Relaxed surfaces of LiSbBa4Te3 (P3m1)

Miller indices refer to the conventional cell with roughly a = 4.9 Å, c = 16.6 Å. A slab's termination, or an adsorbate's site, needn't be the most stable one. Unless it was free, the lattice is the bulk crystal's, which may come from another functional.

A (11-20) slab (20 Ba, 5 Li, 5 Sb and 15 Te atoms), relaxed in r2SCAN+rVV10:
45
Lattice="8.4593 0 0 0 16.9096 0 0 0 25.568" pbc="T T F"
Li 4.366 2.034 6.828
Te 2.974 4.183 7.648
Te 8.42 8.318 7.848
Te 5.423 12.356 7.915
Sb 5.832 0.159 7.96
Ba 5.678 6.351 7.992
Ba 2.684 10.384 8.041
Ba 8.016 14.524 8.017
Ba 0.14 2.166 8.076
Ba 1.378 6.284 10.219
Ba 4.088 14.628 10.161
Ba 4.125 2.181 10.331
Te 7.011 4.268 10.271
Te 4.166 8.313 10.298
Ba 6.961 10.392 10.284
Te 1.284 12.446 10.283
Li 6.965 0.098 10.433
Sb 1.266 16.84 10.382
Ba 8.405 2.251 12.784
Te 2.77 4.297 12.784
Ba 5.616 6.291 12.784
Te 8.435 8.293 12.784
Ba 2.722 10.437 12.784
Te 5.492 12.456 12.784
Ba 8.295 14.532 12.784
Li 2.717 16.836 12.784
Sb 5.518 16.881 12.784
Li 6.965 0.098 15.135
Ba 4.125 2.181 15.237
Sb 1.266 16.84 15.186
Te 7.011 4.268 15.297
Ba 1.378 6.284 15.349
Te 4.166 8.313 15.27
Ba 6.961 10.392 15.284
Te 1.284 12.446 15.285
Ba 4.088 14.628 15.407
Ba 0.14 2.166 17.492
Ba 2.684 10.384 17.527
Sb 5.832 0.159 17.608
Ba 5.678 6.351 17.576
Ba 8.016 14.524 17.551
Te 8.42 8.318 17.72
Te 5.423 12.356 17.652
Te 2.974 4.183 17.92
Li 4.366 2.034 18.74

A (01-13) slab (16 Ba, 4 Li, 4 Sb and 12 Te atoms), relaxed in r2SCAN+rVV10 with the first 10 atoms held:
36
Lattice="4.884 0 0 -2.442 21.1411 0 0 0 29.0183" pbc="T T F"
Sb 2.442 17.783 12.131
Li 2.442 19.521 14.352
Ba 0 16.753 14.666
Te 2.442 14.235 14.793
Ba 0 11.762 14.887
Te 2.442 9.276 14.989
Ba 0 6.805 15.08
Te 2.442 4.317 15.185
Ba 0 1.861 15.265
Sb 0 20.322 15.514
Te 2.444 9.335 7.965
Te 2.443 4.211 8.124
Ba 0.001 6.716 8.134
Ba 0.002 11.803 8.141
Ba 0.001 1.613 8.304
Te 0.001 20.279 8.299
Ba 2.442 17.626 8.399
Sb 0 15.168 8.885
Li 0 16.944 10.972
Ba 2.442 14.24 11.22
Ba 2.443 9.209 11.485
Te 0.001 11.618 11.486
Ba 2.443 4.223 11.606
Te 0.001 6.703 11.574
Te 0.001 1.755 11.785
Ba 0 20.384 11.753
Li 2.444 0.863 17.69
Ba 2.442 19.224 17.95
Ba 2.444 14.316 18.211
Te 0.002 16.791 18.268
Ba 2.446 9.415 18.414
Te 0.004 11.845 18.439
Ba 2.445 4.503 18.606
Te 0.005 6.899 18.618
Sb 0.004 1.633 19.032
Li 2.448 1.243 20.36

A (01-13) slab (24 Ba, 6 Li, 6 Sb and 18 Te atoms), relaxed in r2SCAN+rVV10 with the first 18 atoms held:
54
Lattice="4.884 0 0 -2.442 21.1411 0 0 0 35.7844" pbc="T T F"
Ba 0 16.753 14.666
Te 2.442 14.235 14.793
Ba 0 11.762 14.887
Te 2.442 9.276 14.989
Ba 0 6.805 15.08
Te 2.442 4.317 15.185
Ba 0 1.861 15.265
Sb 0 20.322 15.514
Li 2.442 0.918 17.735
Ba 2.442 19.292 18.049
Te 0 16.773 18.176
Ba 2.442 14.3 18.27
Te 0 11.814 18.373
Ba 2.442 9.344 18.463
Ba 2.442 4.4 18.648
Te 0 6.856 18.568
Sb 0 1.72 18.897
Li 0 3.457 21.118
Te 2.442 9.342 7.967
Te 2.442 4.218 8.128
Ba 0 6.72 8.138
Ba 0 11.81 8.145
Ba 0 1.624 8.302
Te 0 20.284 8.299
Ba 2.442 17.642 8.405
Sb 0 15.176 8.887
Li 0 16.956 10.975
Ba 2.442 14.25 11.224
Ba 2.442 9.214 11.483
Te 0 11.626 11.493
Ba 2.442 4.228 11.62
Te 0 6.713 11.578
Te 0 1.76 11.773
Ba 0 20.399 11.754
Sb 2.442 17.796 12.148
Li 2.442 19.548 14.306
Ba 2.442 0.682 21.441
Te 2.442 19.322 21.621
Ba 0 16.852 21.675
Te 2.442 14.356 21.817
Ba 0 11.904 21.876
Ba 0 6.931 21.999
Te 2.442 9.378 22.054
Sb 2.442 4.268 22.282
Li 2.442 5.995 24.438
Ba 0 3.184 24.728
Te 2.442 0.746 25.038
Ba 2.442 19.409 25.034
Ba 2.442 14.503 25.23
Te 0 16.946 25.23
Ba 2.442 9.593 25.445
Te 0 11.994 25.435
Sb 0 6.705 25.808
Li 2.442 6.279 27.125

A (11-20) slab (32 Ba, 8 Li, 8 Sb and 24 Te atoms), relaxed in r2SCAN+rVV10 with the first 18 atoms held:
72
Lattice="8.4593 0 0 0 16.9096 0 0 0 32.894" pbc="T T F"
Sb 1.41 0.034 15.226
Li 7.049 0.09 15.226
Ba 4.23 2.327 15.226
Te 7.049 4.339 15.226
Ba 1.41 6.392 15.226
Te 4.23 8.423 15.226
Ba 7.049 10.473 15.226
Te 1.41 12.507 15.226
Ba 4.23 14.598 15.226
Sb 5.64 0.034 17.668
Li 2.82 0.09 17.668
Ba 0 2.327 17.668
Te 2.82 4.339 17.668
Ba 5.64 6.392 17.668
Te 0 8.423 17.668
Ba 2.82 10.473 17.668
Te 5.64 12.507 17.668
Ba 0 14.598 17.668
Li 4.466 2.087 6.833
Te 3.072 4.235 7.638
Te 0.056 8.381 7.794
Te 5.508 12.451 7.876
Sb 5.935 0.227 7.986
Ba 5.776 6.405 7.971
Ba 2.775 10.462 8
Ba 8.12 14.598 8.01
Ba 0.239 2.237 8.1
Ba 4.183 14.706 10.144
Ba 1.464 6.359 10.181
Te 4.252 8.387 10.24
Ba 7.055 10.46 10.209
Ba 4.231 2.258 10.336
Te 7.104 4.34 10.272
Te 1.38 12.519 10.253
Sb 1.372 0.001 10.404
Li 7.073 0.163 10.46
Te 2.84 4.371 12.748
Te 0.03 8.402 12.727
Te 5.618 12.504 12.728
Li 2.823 0.04 12.8
Sb 5.629 0.04 12.824
Ba 0.029 2.327 12.823
Ba 5.67 6.391 12.783
Ba 2.818 10.488 12.768
Ba 8.425 14.592 12.791
Sb 1.4 0.04 20.07
Li 7.053 0.04 20.094
Ba 4.259 2.327 20.071
Te 7.07 4.371 20.146
Ba 1.441 6.391 20.111
Ba 7.048 10.488 20.126
Ba 4.196 14.592 20.103
Te 4.26 8.402 20.167
Te 1.388 12.504 20.166
Li 2.843 0.163 22.434
Sb 5.601 0.001 22.49
Ba 0.001 2.258 22.558
Te 2.875 4.34 22.622
Te 5.61 12.519 22.641
Ba 5.694 6.359 22.713
Te 0.023 8.387 22.654
Ba 2.826 10.46 22.685
Ba 8.412 14.706 22.75
Ba 4.468 2.237 24.794
Sb 1.706 0.227 24.908
Ba 1.546 6.405 24.923
Ba 7.005 10.462 24.894
Ba 3.891 14.598 24.884
Te 1.279 12.451 25.018
Te 4.285 8.381 25.1
Te 7.301 4.235 25.256
Li 0.236 2.087 26.061
